Relaxed structures from a DFT study of P on Ir's site at the coherent twin boundary on (111) in Ir (Fm-3m)

They can include metastable forms and reference structures, such as a clean host or a free molecule. Learned potentials proposed many of the starting structures, and made any amorphous part.

A guest at one site (Ir191P), relaxed in r2SCAN:
192
Lattice="8.1569 -4.7094 0 0 9.4187 0 0 0 35.5277" pbc="T T T"
Ir 4.071 -2.351 -0.002
Ir 5.429 0.015 -0.002
Ir 2.701 4.71 -0.002
P 7.857 4.881 0.238
Ir 5.425 -3.132 2.225
Ir 1.363 -0.787 2.193
Ir 4.076 -0.785 2.216
Ir 6.793 -0.775 2.22
Ir 0.003 1.573 2.221
Ir 2.715 1.562 2.203
Ir 5.433 1.576 2.218
Ir 1.351 3.926 2.218
Ir 4.067 3.923 2.22
Ir 6.796 3.92 2.221
Ir 0.004 6.286 2.203
Ir 2.718 6.281 2.216
Ir 6.792 -3.922 4.449
Ir 2.713 -1.567 4.444
Ir 5.436 -1.568 4.44
Ir 1.351 0.79 4.439
Ir 4.07 0.786 4.437
Ir 6.791 0.793 4.438
Ir 2.708 3.141 4.438
Ir 8.148 3.144 4.439
Ir 1.354 5.5 4.437
Ir 4.076 5.494 4.44
Ir 8.148 -1.554 4.461
Ir 5.419 3.138 4.461
Ir 8.152 -4.707 6.648
Ir 4.067 -2.349 6.641
Ir 2.712 0.004 6.65
Ir 8.15 0.005 6.649
Ir 4.07 2.357 6.649
Ir 1.352 7.067 6.65
Ir 6.79 -2.353 6.654
Ir 5.431 0.003 6.651
Ir 1.354 2.357 6.651
Ir 6.792 2.358 6.651
Ir 2.712 4.713 6.651
Ir 5.432 4.714 6.654
Ir 5.432 -3.137 8.877
Ir 8.152 -3.139 8.879
Ir 1.354 -0.782 8.879
Ir 4.073 -0.784 8.88
Ir 6.793 -0.782 8.881
Ir 2.716 1.572 8.876
Ir 5.432 1.573 8.882
Ir 8.152 1.57 8.876
Ir 1.353 3.926 8.882
Ir 4.073 3.926 8.881
Ir 6.793 3.927 8.879
Ir 2.715 6.282 8.88
Ir 6.794 -2.353 11.109
Ir 2.716 0.001 11.109
Ir 5.434 0.001 11.108
Ir 8.153 0.001 11.109
Ir 1.355 2.356 11.109
Ir 4.075 2.356 11.109
Ir 6.793 2.356 11.109
Ir 2.715 4.711 11.108
Ir 5.434 4.71 11.109
Ir 8.153 4.71 11.109
Ir 1.356 7.065 11.109
Ir 4.074 7.065 11.108
Ir 5.434 -1.569 13.317
Ir 8.153 -1.569 13.319
Ir 1.356 0.786 13.317
Ir 4.076 0.786 13.317
Ir 6.794 0.785 13.317
Ir 2.716 3.141 13.317
Ir 5.434 3.14 13.319
Ir 8.154 3.14 13.317
Ir 1.356 5.495 13.317
Ir 4.075 5.495 13.317
Ir 6.794 5.495 13.318
Ir 2.716 7.849 13.319
Ir 8.155 -3.139 15.541
Ir 4.076 -0.785 15.541
Ir 6.795 -0.784 15.541
Ir 2.716 1.57 15.541
Ir 5.435 1.57 15.541
Ir 8.154 1.57 15.541
Ir 1.357 3.925 15.541
Ir 4.076 3.924 15.541
Ir 6.795 3.925 15.541
Ir 2.717 6.28 15.541
Ir 5.436 6.279 15.541
Ir 1.357 8.634 15.541
Ir 8.155 -4.709 17.762
Ir 4.077 -2.355 17.762
Ir 6.796 -2.354 17.762
Ir 2.718 0 17.762
Ir 5.436 0 17.761
Ir 8.155 0 17.762
Ir 1.358 2.355 17.761
Ir 4.077 2.355 17.762
Ir 6.796 2.355 17.761
Ir 2.717 4.709 17.761
Ir 5.436 4.709 17.762
Ir 1.358 7.064 17.762
Ir 6.797 -3.925 19.982
Ir 2.718 -1.57 19.982
Ir 5.437 -1.57 19.982
Ir 1.359 0.785 19.982
Ir 4.078 0.785 19.982
Ir 6.797 0.785 19.982
Ir -0.001 3.139 19.982
Ir 2.719 3.139 19.982
Ir 5.438 3.14 19.982
Ir 1.359 5.494 19.982
Ir 4.078 5.495 19.982
Ir -0.001 7.849 19.982
Ir 5.438 -3.14 22.205
Ir 1.36 -0.785 22.205
Ir 4.079 -0.786 22.205
Ir 6.798 -0.785 22.205
Ir 0 1.57 22.205
Ir 2.72 1.57 22.205
Ir 5.438 1.569 22.205
Ir 1.36 3.925 22.205
Ir 4.078 3.924 22.205
Ir 6.797 3.924 22.205
Ir 0 6.278 22.205
Ir 2.72 6.278 22.205
Ir 4.079 -2.355 24.415
Ir 6.798 -2.356 24.413
Ir 0.001 -0.001 24.413
Ir 2.72 0 24.414
Ir 5.439 -0.001 24.415
Ir 1.361 2.354 24.413
Ir 4.08 2.354 24.416
Ir 6.799 2.353 24.413
Ir 0.001 4.708 24.416
Ir 2.72 4.708 24.415
Ir 5.439 4.709 24.413
Ir 1.36 7.063 24.413
Ir 6.8 -3.926 26.643
Ir 2.722 -1.572 26.646
Ir 5.44 -1.572 26.642
Ir 1.361 0.783 26.643
Ir 4.081 0.785 26.643
Ir 6.8 0.783 26.643
Ir 0.002 3.138 26.645
Ir 2.722 3.138 26.643
Ir 5.441 3.139 26.645
Ir 1.361 5.493 26.643
Ir 4.081 5.494 26.642
Ir 0.002 7.848 26.643
Ir 4.085 -2.358 28.883
Ir 6.801 -2.355 28.869
Ir 0.003 -0.001 28.874
Ir 2.723 -0.002 28.868
Ir 5.44 -0.001 28.872
Ir 1.361 2.354 28.868
Ir 4.075 2.351 28.884
Ir 6.799 2.354 28.868
Ir 0.002 4.715 28.884
Ir 2.721 4.709 28.872
Ir 5.44 4.707 28.869
Ir 1.364 7.063 28.868
Ir 5.44 -3.14 31.079
Ir 1.363 -0.786 31.077
Ir 4.081 -0.784 31.084
Ir 6.799 -0.793 31.083
Ir 0.003 1.565 31.079
Ir 2.724 1.569 31.077
Ir 5.447 1.57 31.082
Ir 1.365 3.917 31.082
Ir 4.087 3.927 31.083
Ir 6.803 3.925 31.078
Ir 0.004 6.276 31.077
Ir 2.719 6.277 31.084
Ir 6.825 -3.94 33.304
Ir 2.712 -1.565 33.312
Ir 5.441 -1.572 33.308
Ir 1.373 0.777 33.294
Ir 4.086 0.786 33.305
Ir 6.804 0.779 33.304
Ir 0.011 3.124 33.305
Ir 2.728 3.137 33.304
Ir 5.457 3.138 33.305
Ir 1.362 5.488 33.305
Ir 4.082 5.493 33.308
Ir 0.014 7.842 33.294
Ir 6.804 -2.358 35.52
Ir 2.719 -0.002 35.516
Ir 8.138 -0.001 35.522
Ir 1.361 2.325 35.51
Ir 4.07 2.372 35.522
Ir 6.824 2.368 35.51
Ir 5.444 4.706 35.52
Ir 1.362 7.066 35.516
